Relaxed point defects in LaC2BrO6 (C2/c)

Each is one defect in a periodic cell, named by the atoms that it adds and removes. Nearby atoms may have rearranged, and its site needn't be the most stable one. Unless it was free, the lattice is the bulk crystal's, which may come from another functional.

La in place of one Br atom (Br7C16La9O48, charge +1, atomic moments summing to 0.8 μB), loosely relaxed in r2SCAN:
80
Lattice="-9.6869 0 0.0671 4.4637 -9.3216 -6.5232 -4.4637 -9.3216 6.5232" pbc="T T T"
O -4.497 -9.984 -5.61
C 1.073 -10.609 -5.178
Br -1.406 -8.459 -4.895
La -6.281 -8.501 -4.769
O -3.1 -11.419 -4.601
C -3.975 -10.545 -4.565
O 1.599 -10.155 -4.086
O -2.853 -5.934 -3.865
O 0.278 -5.534 -3.607
O -4.527 -10.059 -3.454
O -5.52 -13.176 -2.893
O -0.573 -8.61 -2.908
O -1.879 -12.999 -2.777
O -6.691 -8.484 -2.356
O -1.818 -3.828 -2.398
C -6.17 -3.303 -2.003
La -3.716 -14.682 -1.766
C -6.092 -12.744 -1.786
O -7.033 -11.914 -1.758
C -1.095 -8.177 -1.786
Br 0.951 -14.948 -1.661
O -2.036 -7.363 -1.676
Br 1.106 -5.658 -1.702
C -1.469 -12.678 -1.639
Br -3.7 -10.27 -1.611
La -8.489 -10.081 -1.622
La -3.514 -5.566 -1.527
O -0.486 -11.896 -1.375
O -6.959 -2.483 -1.422
O -5.418 -4.056 -1.262
C -1.306 -3.346 -1.314
O -0.419 -2.47 -1.281
O -5.285 -16.44 -1.248
C -6.175 -8.089 -1.23
O -5.247 -7.266 -1.134
O -5.558 -13.245 -0.73
O -0.526 -8.677 -0.733
O -2.079 -13.229 -0.597
O -6.697 -17.891 -0.209
O -6.775 -8.672 -0.198
O -1.857 -3.9 -0.247
O -7.713 -5.51 0.182
O -2.812 -10.145 0.333
O -2.803 -0.721 0.294
O -4.056 -5.287 0.703
O -4.021 -14.731 0.756
O -7.915 -14.193 0.842
La -10 -13.025 0.999
O -9.332 -10.565 0.99
O -9.237 -6.781 1.306
C -8.304 -5.95 1.29
La -6.009 -3.858 1.288
O -4.296 -2.135 1.272
O -4.269 -11.502 1.415
C -3.351 -10.649 1.421
La -1.21 -8.465 1.63
La -5.794 -13.256 1.73
Br -5.99 -8.534 1.74
Br -10.788 -3.723 1.704
O -9.39 -15.568 1.808
C -3.538 -15.237 1.83
C -8.208 -15.076 1.772
O -2.932 -6.863 1.819
C -3.848 -5.989 1.787
O -2.538 -15.994 1.86
C -8.621 -10.723 2.088
O -7.844 -11.721 2.159
O -7.779 -5.418 2.33
O -2.806 -10.207 2.509
O -4.662 -5.689 2.73
O -8.891 -9.88 3.026
O -10.563 -12.731 3.232
O -5.185 -8.64 3.631
O -11.203 -8.417 4.159
O -6.627 -7.168 4.599
C -5.708 -8.005 4.673
Br -8.079 -10.139 4.987
La -13.006 -9.996 5.008
C -10.642 -7.982 5.234
O -5.139 -8.373 5.778

La in place of one O atom (Br8C16La9O47, charge +1), loosely relaxed in r2SCAN:
80
Lattice="-9.6869 0 0.0671 4.4637 -9.3216 -6.5232 -4.4637 -9.3216 6.5232" pbc="T T T"
O -4.506 -10.183 -5.606
C 0.99 -10.513 -5.087
O 0.101 -11.386 -5.031
Br -1.644 -8.464 -5.023
La -6.291 -8.58 -4.867
C -3.999 -10.624 -4.502
O -3.06 -11.435 -4.409
O 1.616 -10.076 -4.02
O 1.726 -6.854 -4.03
O 0.129 -5.417 -3.459
O -4.613 -10.092 -3.442
O -0.771 -8.691 -3.039
O -5.596 -13.325 -2.946
O -1.918 -13.273 -2.475
O -2.029 -3.84 -2.428
C -1.218 -8.071 -1.996
C -5.872 -3.218 -1.958
O -2.179 -7.277 -1.937
C -6.053 -12.82 -1.822
O -6.96 -11.951 -1.76
Br 1.1 -14.944 -1.719
La 1.054 -10.358 -1.682
O -5.572 -7.31 -1.746
La -3.656 -14.873 -1.575
Br -3.71 -10.278 -1.586
C -6.394 -8.247 -1.622
La -3.746 -5.425 -1.644
C -1.447 -12.806 -1.377
La -8.459 -6.44 -1.449
C -1.682 -3.172 -1.359
O -1.025 -2.117 -1.402
O -5.395 -16.494 -1.311
O -0.546 -11.929 -1.336
O -0.436 -8.267 -0.933
O -5.352 -3.657 -0.854
O -5.465 -13.297 -0.782
O -6.69 -8.865 -0.521
Br -8.486 -3.752 -0.523
O -6.912 -17.86 -0.301
O -2 -13.315 -0.304
O -2.153 -3.756 -0.267
O -7.763 -14.753 0.284
O -2.787 -10.193 0.269
O -3.02 -0.595 0.354
O -7.034 -6.034 0.474
O -8.994 -10.173 0.824
O -4.167 -5.558 0.751
O -3.932 -15.059 0.914
O -8.964 -6.933 1.079
O -4.248 -11.599 1.316
C -3.368 -10.71 1.348
O -9.239 -16.107 1.367
C -8.306 -15.271 1.365
Br -5.818 -8.637 1.446
C -7.942 -6.215 1.39
La -5.939 -13.269 1.647
Br -1.134 -13.176 1.63
La -1.113 -8.622 1.628
La -5.969 -3.912 1.588
Br -1.292 -3.709 1.705
O -2.665 -6.828 1.827
C -3.613 -6.008 1.827
C -8.435 -10.588 1.922
O -7.587 -11.5 1.969
C -3.651 -15.336 2.115
O -7.753 -14.827 2.449
O -2.892 -10.203 2.43
O -7.806 -5.596 2.492
O -4.175 -5.499 2.91
O -8.916 -9.93 2.969
O -10.052 -13.398 3.566
O -5.007 -8.632 3.602
O -11.276 -8.495 4.074
O -10.988 -11.505 4.407
C -5.59 -8.1 4.637
O -6.507 -7.24 4.598
La -3.395 -10.175 4.873
Br -8.226 -10.074 4.916
C -10.77 -8.018 5.149
O -5.107 -8.539 5.767

La in place of one O atom (Br8C16La9O47, charge +5), loosely relaxed in r2SCAN:
80
Lattice="-9.6869 0 0.0671 4.4637 -9.3216 -6.5232 -4.4637 -9.3216 6.5232" pbc="T T T"
O -4.636 -10.2 -5.766
C 1.06 -10.74 -5.126
La 3.193 -8.686 -4.949
C -4.067 -10.605 -4.684
Br -1.371 -8.776 -4.672
O 1.641 -6.779 -4.698
O -3.152 -11.451 -4.635
O 1.546 -10.229 -4.033
O -4.569 -10 -3.615
O 0.455 -5.297 -3.43
O -0.612 -8.668 -2.993
O -5.57 -13.392 -2.749
O -6.739 -8.458 -2.453
O -2.058 -4.062 -2.37
O -2.096 -7.075 -2.262
O -1.88 -13.149 -2.247
C -1.225 -7.913 -1.996
O -7.066 -12.002 -1.757
Br -3.644 -10.09 -1.835
C -6.097 -3.389 -1.784
O -0.488 -2.65 -1.755
Br 0.633 -15.158 -1.711
C -6.257 -12.934 -1.713
La -3.629 -14.767 -1.565
La -8.459 -10.085 -1.525
O -5.498 -16.494 -1.428
C -6.189 -8.017 -1.374
Br -8.39 -5.562 -1.358
C -1.389 -3.481 -1.403
O -5.279 -7.155 -1.347
La -3.76 -5.399 -1.328
C -1.289 -12.76 -1.168
O -0.417 -11.892 -1.077
O -0.679 -8.239 -0.906
O -5.609 -3.803 -0.673
O -5.952 -13.589 -0.609
O -6.957 -17.824 -0.378
O -6.716 -8.57 -0.295
O -1.767 -3.83 -0.225
O -1.752 -13.477 -0.108
O -2.73 -9.848 0.094
O -2.854 -0.897 0.318
O -7.626 -5.473 0.45
La -6.728 -15.604 0.454
O -3.95 -11.584 0.809
O -8.894 -10.129 0.875
O -4.533 -14.893 1.003
O -4.013 -5.398 1.048
O -9.553 -15.64 1.076
C -3.235 -10.564 1.058
O -4.299 -2.283 1.389
O -9.171 -6.8 1.47
C -8.253 -5.97 1.517
C -9.224 -14.584 1.606
La -10.72 -8.58 1.604
Br -5.931 -8.438 1.589
La -6.028 -3.833 1.747
Br -10.748 -13.164 1.847
Br -10.652 -3.749 1.854
C -3.724 -15.264 2.011
O -8.141 -14.16 2.014
O -7.371 -11.341 1.986
C -8.354 -10.561 1.966
La -5.465 -12.601 2.144
C -3.432 -5.865 2.075
O -2.668 -6.81 2.207
O -2.922 -10.212 2.257
O -7.753 -5.466 2.597
O -8.965 -10.116 3.038
O -3.831 -5.064 3.15
O -5.189 -8.644 3.54
O -9.929 -13.295 3.709
O -11.071 -8.805 3.998
O -11.468 -11.879 4.579
C -5.765 -8.121 4.604
O -6.724 -7.314 4.577
La -3.402 -10.115 4.792
Br -8.177 -10.319 4.907
C -10.757 -8.181 5.036
O -5.18 -8.496 5.699

La in place of one O atom (Br8C16La9O47, charge +4, atomic moments summing to 0.8 μB), loosely relaxed in r2SCAN:
80
Lattice="-9.6869 0 0.0671 4.4637 -9.3216 -6.5232 -4.4637 -9.3216 6.5232" pbc="T T T"
O -4.587 -10.201 -5.751
C 1.04 -10.755 -5.134
La 3.19 -8.741 -4.926
C -4.025 -10.636 -4.674
Br -1.345 -8.798 -4.69
O -3.114 -11.479 -4.621
O 1.592 -6.836 -4.638
O 1.507 -10.268 -4.022
O -4.555 -10.049 -3.6
O 0.428 -5.29 -3.426
O -0.628 -8.704 -2.982
O -5.577 -13.376 -2.74
O -6.767 -8.526 -2.434
O -2.053 -4.037 -2.381
O -1.857 -13.167 -2.272
O -2.104 -7.077 -2.32
C -1.241 -7.915 -2.02
Br -3.642 -10.128 -1.83
C -6.116 -3.348 -1.81
O -0.488 -2.613 -1.774
C -6.233 -12.906 -1.685
O -7.018 -11.954 -1.709
La -3.625 -14.745 -1.578
Br 0.867 -15.231 -1.503
La -8.499 -10.102 -1.501
O -5.41 -16.532 -1.385
C -6.203 -8.055 -1.371
O -5.294 -7.195 -1.389
Br -8.403 -5.55 -1.389
La -3.788 -5.394 -1.41
C -1.382 -3.45 -1.414
C -1.262 -12.791 -1.196
O -0.387 -11.927 -1.096
O -0.713 -8.21 -0.913
O -5.634 -3.777 -0.708
O -5.899 -13.557 -0.588
O -6.838 -17.91 -0.354
O -6.719 -8.581 -0.275
O -1.754 -3.799 -0.237
O -1.749 -13.487 -0.134
O -2.713 -9.869 0.106
O -2.85 -0.906 0.327
O -7.616 -5.468 0.431
La -6.724 -15.64 0.474
O -3.942 -11.568 0.886
O -8.953 -10.095 0.891
O -4.129 -5.489 0.854
O -4.497 -14.878 0.994
C -3.227 -10.538 1.095
O -4.327 -2.284 1.342
O -9.164 -6.791 1.434
O -9.657 -15.779 1.527
La -1.093 -8.475 1.538
C -8.251 -5.956 1.494
Br -5.92 -8.419 1.616
C -9.246 -14.661 1.737
La -5.968 -3.913 1.746
Br -10.755 -13.145 1.803
C -3.496 -5.808 1.947
Br -10.645 -3.723 1.864
C -3.736 -15.278 2.024
O -8.138 -14.17 1.971
O -7.412 -11.317 1.966
C -8.389 -10.527 1.966
O -2.654 -6.72 2.023
La -5.525 -12.618 2.113
O -2.929 -10.136 2.279
O -7.774 -5.456 2.584
O -3.89 -5.027 2.921
O -8.966 -10.069 3.052
O -5.176 -8.606 3.559
O -9.936 -13.231 3.675
O -11.07 -8.749 3.997
O -11.492 -11.842 4.556
C -5.756 -8.097 4.629
O -6.683 -7.254 4.599
La -3.403 -10.066 4.809
Br -8.163 -10.298 4.892
C -10.685 -8.203 5.056
O -5.234 -8.545 5.724

C in place of one La atom (Br8C17La7O48, charge -1), loosely relaxed in r2SCAN:
80
Lattice="-9.6869 0 0.0671 4.4637 -9.3216 -6.5232 -4.4637 -9.3216 6.5232" pbc="T T T"
O -4.125 -10.477 -5.576
C 1.135 -10.602 -5.316
Br -1.466 -8.359 -4.841
C -3.678 -10.738 -4.426
O 1.683 -6.759 -4.417
O -2.697 -11.506 -4.208
O 1.641 -9.974 -4.165
C 2.767 -9.149 -4.168
O 0.24 -5.275 -3.46
O -4.329 -10.151 -3.424
O -5.521 -13.124 -2.902
O -0.64 -8.519 -2.91
O -7.024 -8.817 -2.799
O -1.768 -13.375 -2.35
O -1.981 -3.813 -2.399
O -5.414 -7.276 -2.127
O -6.994 -11.717 -1.881
C -1.239 -7.995 -1.852
O -2.137 -7.129 -1.917
C -6.073 -12.569 -1.838
C -6.282 -8.072 -1.801
C -6.093 -3.316 -1.798
Br 1.048 -5.521 -1.663
La -3.791 -5.403 -1.749
Br -3.605 -10.3 -1.624
La 0.94 -10.11 -1.577
Br -8.428 -14.817 -1.536
La -3.762 -14.677 -1.523
C -1.351 -12.809 -1.279
O -0.448 -11.935 -1.257
C -1.444 -3.356 -1.312
O -0.544 -2.493 -1.291
O -5.304 -16.472 -1.247
O -0.771 -8.476 -0.751
O -5.536 -12.999 -0.747
O -6.78 -8.425 -0.707
O -5.535 -3.821 -0.748
O -6.768 -17.821 -0.152
O -1.985 -13.223 -0.202
O -1.989 -3.906 -0.239
O -2.83 -0.841 0.139
O -7.677 -14.566 0.228
O -7.729 -5.485 0.393
O -2.8 -10.146 0.49
O -4.215 -5.67 0.643
O -4.174 -14.752 0.903
O -8.954 -10.069 0.862
O -9.172 -16.034 1.159
C -8.314 -15.202 1.287
O -4.19 -2.129 1.447
O -4.356 -11.423 1.523
O -9.223 -6.817 1.476
C -8.326 -5.943 1.473
C -3.418 -10.583 1.556
Br -1.146 -3.719 1.646
La -5.924 -13.187 1.685
La -1.169 -8.595 1.709
Br -5.975 -8.342 1.734
La -5.909 -4.062 1.672
Br -10.848 -13.028 1.77
O -2.718 -6.875 1.789
C -3.652 -6.036 1.757
C -8.473 -10.591 1.939
C -3.633 -15.231 1.999
O -7.549 -11.418 1.974
O -7.775 -14.715 2.382
O -7.855 -5.405 2.556
O -2.975 -10.08 2.662
O -4.151 -5.477 2.82
O -9.104 -10.135 3.013
O -5.299 -8.64 3.466
O -9.999 -13.137 3.621
O -11.246 -8.466 4.218
O -6.714 -7.159 4.489
C -5.799 -7.992 4.588
O -11.463 -11.791 4.73
Br -8.236 -10.305 4.837
La -13.086 -10.002 5.186
C -10.69 -7.992 5.272
O -5.179 -8.4 5.592

C in place of one O atom (Br8C17La8O47, charge +2), loosely relaxed in r2SCAN:
80
Lattice="-9.6869 0 0.0671 4.4637 -9.3216 -6.5232 -4.4637 -9.3216 6.5232" pbc="T T T"
O -4.373 -10.064 -5.72
C 0.974 -10.651 -5.119
La 3.281 -8.749 -4.849
O -3.009 -11.484 -4.623
C -3.895 -10.622 -4.648
O 1.771 -6.886 -4.628
Br -1.404 -8.309 -4.518
O -4.737 -6.917 -4.541
O 1.442 -10.186 -4.004
O -4.512 -10.146 -3.56
O 0.381 -5.436 -3.563
O -5.501 -13.208 -2.882
O -0.723 -8.697 -2.862
O -1.788 -13.094 -2.484
O -6.712 -8.616 -2.36
O -1.965 -4.038 -2.404
O -2.133 -7.153 -1.919
C -6.124 -3.336 -1.93
C -6.117 -12.767 -1.799
O -7.031 -11.921 -1.813
C -1.262 -8.013 -1.795
Br -3.693 -10.261 -1.709
La -3.885 -5.433 -1.692
La -3.598 -14.523 -1.62
Br -8.493 -5.629 -1.558
La -8.495 -10.106 -1.464
Br -8.542 -15.053 -1.422
C -1.313 -12.642 -1.376
O -0.535 -2.682 -1.376
O -0.352 -11.856 -1.297
C -6.201 -8.11 -1.287
O -5.295 -7.261 -1.28
C -1.455 -3.543 -1.326
O -5.597 -3.804 -0.855
O -0.68 -8.439 -0.754
O -5.658 -13.311 -0.713
O -1.959 -13.109 -0.318
O -6.775 -8.595 -0.195
O -1.985 -3.99 -0.227
O -6.92 -16.73 -0.071
C -7.83 -15.858 0.063
O -2.824 -10 0.246
O -7.697 -5.481 0.318
O -2.856 -0.828 0.351
O -4.081 -5.589 0.637
O -4.127 -14.863 0.796
O -8.951 -10.142 0.943
O -4.299 -11.346 1.306
C -3.389 -10.476 1.319
O -4.419 -2.148 1.323
O -9.211 -6.789 1.396
C -8.29 -5.947 1.409
C -8.288 -15.566 1.482
Br -1.126 -13.012 1.607
La -5.877 -4.002 1.577
La -10.777 -8.523 1.707
Br -5.995 -8.381 1.691
Br -10.806 -3.75 1.725
La -5.713 -13.079 1.77
C -3.63 -5.957 1.802
C -3.573 -15.324 1.877
O -2.715 -6.831 1.921
O -7.652 -14.638 2.041
C -8.413 -10.595 2.025
O -7.486 -11.433 2.066
O -2.925 -9.996 2.426
O -7.783 -5.443 2.481
O -4.202 -5.368 2.801
O -8.992 -10.057 3.097
O -10.006 -13.185 3.515
O -5.193 -8.531 3.622
O -11.362 -8.62 4.432
O -11.508 -11.816 4.548
C -5.683 -7.955 4.706
O -6.566 -7.076 4.709
O -9.807 -6.998 4.729
La -3.603 -10.242 4.786
Br -8.17 -10.239 4.944
C -10.743 -7.71 4.941
O -5.1 -8.404 5.782

C in place of one O atom (Br8C17La8O47, charge -2), loosely relaxed in r2SCAN:
80
Lattice="-9.6869 0 0.0671 4.4637 -9.3216 -6.5232 -4.4637 -9.3216 6.5232" pbc="T T T"
O -4.406 -10.145 -5.672
C 1.006 -10.626 -5.12
Br -1.458 -8.374 -4.862
La -6.214 -8.541 -4.795
O -3.026 -11.523 -4.559
C -3.915 -10.651 -4.591
O 1.783 -6.837 -4.55
O 1.534 -10.14 -4.049
O -4.499 -10.141 -3.512
O 0.289 -5.468 -3.518
O -0.646 -8.544 -2.957
O -5.48 -13.2 -2.939
O -1.829 -13.181 -2.456
O -6.679 -8.507 -2.368
O -1.839 -3.75 -2.421
C -6.017 -12.666 -1.855
O -6.941 -11.821 -1.872
C -1.206 -8.04 -1.865
C -6.139 -3.318 -1.872
O -2.111 -7.19 -1.846
Br 1.109 -5.63 -1.667
La -3.699 -5.335 -1.68
La -3.702 -14.667 -1.592
Br -3.682 -10.261 -1.607
La -8.53 -10.07 -1.551
C -1.347 -12.681 -1.371
O -5.253 -16.467 -1.295
Br -8.517 -15.033 -1.301
O -0.439 -11.821 -1.341
C -6.204 -8.027 -1.268
C -1.317 -3.283 -1.348
O -0.41 -2.424 -1.311
O -5.313 -7.163 -1.186
O -5.448 -13.089 -0.784
O -0.666 -8.543 -0.802
O -5.619 -3.806 -0.804
O -6.71 -17.87 -0.254
O -1.959 -13.153 -0.299
O -1.882 -3.815 -0.271
O -6.819 -8.57 -0.218
O -2.891 -10.089 0.294
O -7.73 -5.49 0.338
O -2.916 -0.786 0.312
C -7.778 -14.598 0.402
O -3.971 -5.33 0.689
O -4.062 -14.8 0.845
O -8.991 -10.125 0.889
O -4.416 -11.435 1.313
C -3.503 -10.602 1.365
O -9.259 -6.797 1.395
C -8.326 -5.964 1.418
O -4.357 -2.175 1.396
C -8.299 -15.264 1.466
O -9.198 -16.223 1.596
La -6.071 -13.333 1.619
Br -1.162 -13.006 1.632
La -1.171 -8.564 1.608
La -5.892 -4.036 1.633
Br -6.049 -8.452 1.69
O -2.888 -6.977 1.737
C -3.796 -6.082 1.747
Br -10.775 -3.701 1.672
C -3.578 -15.295 1.926
O -7.579 -11.446 2.032
C -8.493 -10.606 1.982
O -2.994 -10.117 2.454
O -7.822 -5.483 2.502
O -7.765 -14.836 2.648
O -4.582 -5.843 2.718
O -9.092 -10.096 3.053
O -10.046 -13.161 3.566
O -5.251 -8.637 3.583
O -11.179 -8.425 4.11
O -11.499 -11.769 4.63
O -6.683 -7.211 4.63
C -5.774 -8.063 4.655
Br -8.24 -10.271 4.958
La -13.027 -9.935 4.952
C -10.636 -7.987 5.2
O -5.225 -8.504 5.736

C in place of one O atom (Br8C17La8O47, charge -1, atomic moments summing to 0.6 μB), loosely relaxed in r2SCAN:
80
Lattice="-9.6869 0 0.0671 4.4637 -9.3216 -6.5232 -4.4637 -9.3216 6.5232" pbc="T T T"
O -4.443 -10.149 -5.664
C 0.993 -10.64 -5.126
Br -1.452 -8.384 -4.864
La -6.306 -8.634 -4.806
O -3.037 -11.509 -4.556
C -3.934 -10.647 -4.585
O 1.799 -6.841 -4.579
O 1.51 -10.153 -4.045
O -4.517 -10.132 -3.508
O 0.314 -5.473 -3.528
O -0.643 -8.531 -2.969
O -5.497 -13.187 -2.931
O -1.847 -13.16 -2.444
O -6.686 -8.508 -2.384
O -1.846 -3.804 -2.423
O -6.959 -11.812 -1.854
C -1.22 -8.017 -1.891
O -2.12 -7.157 -1.914
C -6.121 -3.331 -1.875
C -6.033 -12.653 -1.842
La -3.706 -14.674 -1.598
Br -3.698 -10.248 -1.612
Br -8.559 -5.618 -1.579
La -3.717 -5.339 -1.595
La -8.543 -10.044 -1.547
C -1.347 -12.675 -1.36
O -5.277 -16.464 -1.299
Br -8.532 -14.987 -1.282
O -0.432 -11.825 -1.331
C -6.201 -8.025 -1.287
C -1.328 -3.319 -1.349
O -0.422 -2.458 -1.331
O -5.306 -7.163 -1.221
O -5.457 -13.083 -0.775
O -0.712 -8.508 -0.809
O -5.614 -3.815 -0.797
O -1.941 -13.164 -0.284
O -1.894 -3.83 -0.269
O -6.731 -17.861 -0.25
O -6.804 -8.557 -0.229
O -2.886 -10.083 0.29
O -7.733 -5.48 0.333
O -2.909 -0.803 0.315
C -7.733 -14.663 0.369
O -4.004 -5.348 0.715
O -4.062 -14.799 0.836
O -8.988 -10.12 0.886
O -4.391 -11.438 1.32
C -3.48 -10.595 1.362
O -9.263 -6.795 1.38
C -8.332 -5.962 1.41
O -4.371 -2.181 1.38
C -8.329 -15.303 1.506
O -9.18 -16.243 1.586
Br -1.127 -13.021 1.628
La -1.179 -8.549 1.603
La -5.908 -4.027 1.645
La -5.961 -13.284 1.657
Br -6.025 -8.439 1.682
Br -10.785 -3.704 1.698
O -2.875 -6.947 1.784
C -3.785 -6.058 1.794
C -3.565 -15.299 1.915
O -7.577 -11.472 1.994
C -8.479 -10.614 1.966
O -2.973 -10.118 2.452
O -7.829 -5.484 2.496
O -7.817 -14.791 2.596
O -4.539 -5.778 2.78
O -9.057 -10.103 3.049
O -10.012 -13.173 3.571
O -5.231 -8.624 3.583
O -11.201 -8.424 4.109
O -11.482 -11.785 4.615
O -6.663 -7.201 4.636
C -5.754 -8.054 4.656
Br -8.22 -10.273 4.929
La -13.022 -9.978 4.955
C -10.656 -7.989 5.198
O -5.202 -8.496 5.739

Br in place of one La atom (Br9C16La7O48, charge +2), relaxed in r2SCAN:
80
Lattice="-9.6869 0 0.0671 4.4637 -9.3216 -6.5232 -4.4637 -9.3216 6.5232" pbc="T T T"
O -5.123 -9.768 -5.465
C 1.247 -10.505 -5.146
Br 3.32 -8.528 -4.884
Br -1.535 -8.37 -4.87
C -4.286 -10.486 -4.569
O 0.382 -11.131 -4.461
O 2.088 -9.77 -4.25
O 1.786 -6.936 -4.219
O 0.293 -5.423 -3.506
O -4.544 -10.378 -3.373
O -0.722 -8.513 -2.983
O -5.563 -13.287 -2.913
O -1.91 -3.847 -2.463
O -2.03 -13.051 -2.443
C -6.105 -12.704 -1.854
O -6.988 -11.825 -1.906
La 0.934 -10.2 -1.91
C -1.261 -8.009 -1.881
O -2.167 -7.148 -1.865
C -6.057 -3.362 -1.873
O -6.98 -8.493 -1.704
Br 1.094 -5.554 -1.67
La -3.762 -14.73 -1.597
La -3.735 -5.373 -1.628
Br -8.505 -14.801 -1.487
C -1.365 -3.411 -1.363
O -5.334 -16.499 -1.309
C -1.449 -12.723 -1.333
O -0.519 -11.898 -1.259
Br -3.588 -10.376 -1.309
O -0.467 -2.545 -1.323
O -5.576 -13.156 -0.754
O -0.727 -8.52 -0.824
C -6.265 -8.117 -0.776
O -5.255 -7.346 -0.769
O -5.485 -3.709 -0.763
O -1.963 -13.34 -0.288
O -1.902 -3.984 -0.304
O -6.807 -17.861 -0.235
O -2.949 -1.109 0.185
O -7.73 -14.788 0.335
O -7.65 -5.443 0.332
O -2.818 -10.159 0.426
O -6.596 -8.626 0.467
O -8.961 -10.135 0.696
O -4.149 -5.218 0.841
O -3.977 -15.016 0.872
O -9.279 -16.257 1.023
C -8.411 -15.419 1.322
O -7.892 -1.818 1.285
C -8.227 -5.867 1.429
O -4.32 -11.539 1.475
C -3.42 -10.691 1.534
Br -5.142 -8.009 1.474
O -9.113 -6.761 1.487
Br -1.131 -13.18 1.62
Br -1.116 -3.811 1.626
La -5.95 -13.392 1.658
C -8.407 -10.635 1.727
La -10.756 -8.473 1.688
La -6.015 -3.712 1.653
O -7.528 -11.501 1.804
O -2.966 -6.781 1.944
C -3.683 -5.717 1.94
C -3.536 -15.401 2.019
O -7.989 -15.025 2.47
O -7.752 -5.277 2.482
O -2.911 -10.138 2.565
O -8.959 -10.032 2.831
O -5.396 -8.868 3.032
O -4.134 -5.135 3.005
O -9.99 -13.289 3.604
O -11.236 -8.517 4.126
O -6.627 -7.2 4.101
C -5.819 -8.109 4.234
O -11.45 -11.856 4.582
Br -8.288 -10.334 4.58
La -12.958 -10.161 5.165
O -5.223 -8.612 5.192
C -10.712 -8.027 5.198

Br in place of one La atom (Br9C16La7O48, charge -2), loosely relaxed in r2SCAN:
80
Lattice="-9.6869 0 0.0671 4.4637 -9.3216 -6.5232 -4.4637 -9.3216 6.5232" pbc="T T T"
O -4.192 -10.381 -5.648
C 0.791 -10.825 -5.198
Br -1.418 -8.373 -4.854
C -3.793 -10.751 -4.51
O -2.969 -11.682 -4.307
O 1.64 -6.622 -4.188
O 1.19 -10.456 -4.062
O -4.35 -10.07 -3.506
O 0.107 -5.24 -3.368
O -0.609 -8.449 -2.959
O -5.489 -13.188 -2.91
O -1.768 -13.323 -2.366
O -6.794 -8.448 -2.443
O -2.006 -3.717 -2.408
C -1.228 -7.989 -1.879
O -2.141 -7.136 -1.906
C -6.004 -12.647 -1.823
O -6.907 -11.784 -1.808
La 1.147 -10.008 -1.758
C -6.159 -3.404 -1.811
Br -3.66 -10.297 -1.732
La -3.754 -5.394 -1.668
Br -8.429 -14.865 -1.541
La -3.649 -14.757 -1.444
C -6.202 -8.017 -1.423
O -5.301 -7.151 -1.363
Br -8.698 -5.524 -1.369
O -5.265 -16.478 -1.271
C -1.305 -12.738 -1.313
O -0.42 -11.864 -1.315
C -1.447 -3.279 -1.326
O -0.545 -2.416 -1.316
O -5.446 -13.115 -0.753
O -0.742 -8.509 -0.81
O -5.723 -4.023 -0.771
O -6.7 -8.606 -0.296
O -1.961 -3.851 -0.252
O -6.685 -17.9 -0.212
O -1.916 -13.184 -0.218
O -7.672 -14.56 0.268
O -3.027 -0.941 0.305
O -2.828 -10.202 0.43
O -7.834 -5.482 0.437
Br -1.945 -16.754 0.716
O -8.942 -10.063 0.773
O -4.072 -5.548 0.76
O -4.165 -14.716 0.985
O -4.586 -2.352 1.132
O -8.795 -16.332 1.174
C -8.155 -15.318 1.31
O -4.342 -11.504 1.485
C -3.413 -10.653 1.5
Br -5.886 -8.427 1.474
O -9.321 -6.862 1.458
C -8.434 -5.999 1.521
La -1.159 -8.713 1.643
La -6.026 -13.104 1.668
Br -10.781 -12.999 1.739
La -5.958 -4.149 1.703
Br -10.796 -3.7 1.728
O -7.563 -11.388 1.917
C -8.497 -10.543 1.887
O -2.651 -6.869 1.875
C -3.558 -6.01 1.854
C -3.751 -15.097 2.133
O -7.752 -14.756 2.426
O -2.953 -10.168 2.61
O -7.936 -5.506 2.591
O -4.116 -5.503 2.93
O -9.1 -10.098 2.951
O -9.978 -13.148 3.62
O -5.036 -8.578 3.553
O -11.189 -8.471 4.163
O -6.61 -7.132 4.254
C -5.727 -7.984 4.479
O -11.5 -11.842 4.713
Br -8.257 -10.344 5.061
La -13.069 -9.966 5.114
C -10.631 -8.025 5.23
O -5.382 -8.37 5.686
